Relaxed structures: Ca4In2O

Films of Ca4In2O were cut with (001) or (110) faces. Each has the bulk's composition, and bare surfaces. Indices refer to the conventional cell of the ordered crystal (I41/amd). The in-plane lattice was held at the bulk's, and all atoms relaxed.

Ca4In2O (I41/amd), relaxed in PBEsol:
{"group": "I4_1/amd", "origin": 2, "cell": {"a": 4.872, "c": 27.398}, "sites": [["Ca", "8e", 0, 0.25, 0.1245], ["Ca", "8e", 0, 0.25, 0.2902], ["In", "8e", 0, 0.25, 0.7882], ["O", "4b", 0, 0.25, 0.375]]}

Ca4In2O (I41/amd), relaxed in r2SCAN+D3(BJ):
{"group": "I4_1/amd", "origin": 2, "cell": {"a": 4.884, "c": 27.445}, "sites": [["Ca", "8e", 0, 0.25, 0.1255], ["Ca", "8e", 0, 0.25, 0.7901], ["In", "8e", 0, 0.25, 0.2881], ["O", "4a", 0, 0.25, 0.875]]}

The (001) surface of Ca4In2O (I41/amd), 13.7 Å film, relaxed in r2SCAN:
14
Lattice="4.9179 0 0 0 4.9179 0 0 0 24.6069" pbc="T T F"
Ca 0 0 6.315
In 2.459 2.459 6.609
O 0 0 8.802
Ca 2.459 0 8.775
Ca 0 2.459 8.782
Ca 0 0 11.138
In 2.459 2.459 11.26
In 2.459 0 13.347
Ca 0 2.459 13.469
Ca 0 0 15.825
O 0 2.459 15.805
Ca 2.459 2.459 15.832
In 2.459 0 17.998
Ca 0 2.459 18.292

The (001) surface of Ca4In2O (I41/amd), 13.7 Å film, relaxed in PBEsol:
14
Lattice="4.872 0 0 0 4.872 0 0 0 24.6069" pbc="T T F"
Ca 0 0 6.377
In 2.436 2.436 6.66
O 0 0 8.828
Ca 2.436 0 8.813
Ca 0 2.436 8.816
Ca 0 0 11.151
In 2.436 2.436 11.26
In 2.436 0 13.346
Ca 0 2.436 13.456
Ca 0 0 15.791
O 0 2.436 15.779
Ca 2.436 2.436 15.794
In 2.436 0 17.947
Ca 0 2.436 18.23

The (001) surface of Ca4In2O (I41/amd), 13.7 Å film, relaxed in r2SCAN+D3(BJ):
14
Lattice="4.8844 0 0 0 4.8844 0 0 0 24.6069" pbc="T T F"
Ca 0 0 6.326
In 2.442 2.442 6.623
O 0 0 8.819
Ca 2.442 0 8.799
Ca 0 2.442 8.803
Ca 0 0 11.151
In 2.442 2.442 11.265
In 2.442 0 13.342
Ca 0 2.442 13.456
Ca 0 0 15.804
O 0 2.442 15.788
Ca 2.442 2.442 15.808
In 2.442 0 17.984
Ca 0 2.442 18.28

The (110) surface of Ca4In2O (I41/amd), 8.6 Å film, relaxed in r2SCAN:
35
Lattice="6.9549 0 0 -3.4775 13.8285 0 0 0 19.8903" pbc="T T F"
Ca -0.104 2.136 6.146
Ca 3.581 11.693 6.146
Ca 3.457 6.556 6.522
Ca 0.021 7.273 6.522
In 3.393 2.689 6.571
In 0.085 11.14 6.571
O 0 0 6.727
Ca 1.769 0.041 8.11
O 1.739 6.914 8.108
Ca 1.708 13.787 8.11
In 5.26 4.532 8.18
In -1.783 9.297 8.18
Ca 1.507 4.555 8.282
Ca 1.97 9.274 8.282
O 3.477 0 9.945
In 0 2.33 9.945
Ca 3.477 2.315 9.945
Ca 3.477 6.813 9.945
Ca 0 7.015 9.945
Ca 0 11.513 9.945
In 3.477 11.499 9.945
Ca 5.448 4.555 11.609
Ca -1.97 9.274 11.609
In 1.695 4.532 11.71
In 1.783 9.297 11.71
Ca 5.186 0.041 11.781
O -1.739 6.914 11.782
Ca -1.708 13.787 11.781
O 0 0 13.163
In 3.562 2.689 13.32
In -0.085 11.14 13.32
Ca 3.498 6.556 13.368
Ca -0.021 7.273 13.368
Ca 0.104 2.136 13.744
Ca 3.374 11.693 13.744

The (110) surface of Ca4In2O (I41/amd), 8.6 Å film, relaxed in PBEsol:
35
Lattice="6.89 0 0 -3.445 13.6996 0 0 0 19.8903" pbc="T T F"
Ca -0.104 2.123 6.183
Ca 3.549 11.577 6.183
Ca 3.425 6.512 6.537
Ca 0.02 7.188 6.537
In 3.361 2.652 6.61
In 0.084 11.048 6.61
O 0 0 6.741
Ca 1.753 0.038 8.129
O 1.723 6.85 8.117
Ca 1.692 13.661 8.129
In 5.21 4.496 8.198
In -1.765 9.204 8.198
Ca 1.496 4.512 8.296
Ca 1.949 9.188 8.296
O 3.445 0 9.945
In 0 2.299 9.945
Ca 3.445 2.295 9.945
Ca 3.445 6.748 9.945
Ca 0 6.952 9.945
Ca 0 11.404 9.945
In 3.445 11.401 9.945
Ca 5.394 4.512 11.594
Ca -1.949 9.188 11.594
In 1.68 4.496 11.692
In 1.765 9.204 11.692
Ca 5.137 0.038 11.761
O -1.723 6.85 11.774
Ca -1.692 13.661 11.761
O 0 0 13.149
In 3.529 2.652 13.281
In -0.084 11.048 13.281
Ca 3.465 6.512 13.353
Ca -0.02 7.188 13.353
Ca 0.104 2.123 13.707
Ca 3.341 11.577 13.707

The (110) surface of Ca4In2O (I41/amd), 8.6 Å film, relaxed in r2SCAN+D3(BJ):
35
Lattice="6.9077 0 0 -3.4538 13.7224 0 0 0 19.8903" pbc="T T F"
Ca -0.096 2.13 6.135
Ca 3.55 11.592 6.135
Ca 3.437 6.507 6.527
Ca 0.017 7.216 6.527
In 3.374 2.665 6.568
In 0.08 11.058 6.568
O 0 0 6.721
Ca 1.756 0.034 8.112
O 1.727 6.861 8.116
Ca 1.698 13.689 8.112
In 5.225 4.493 8.188
In -1.771 9.229 8.188
Ca 1.504 4.513 8.288
Ca 1.949 9.209 8.288
O 3.454 0 9.945
In 0 2.305 9.945
Ca 3.454 2.302 9.945
Ca 3.454 6.767 9.945
Ca 0 6.955 9.945
Ca 0 11.42 9.945
In 3.454 11.418 9.945
Ca 5.403 4.513 11.602
Ca -1.949 9.209 11.602
In 1.683 4.493 11.702
In 1.771 9.229 11.702
Ca 5.151 0.034 11.778
O -1.727 6.861 11.775
Ca -1.698 13.689 11.778
O 0 0 13.169
In 3.534 2.665 13.323
In -0.08 11.058 13.323
Ca 3.471 6.507 13.363
Ca -0.017 7.216 13.363
Ca 0.096 2.13 13.756
Ca 3.358 11.592 13.756
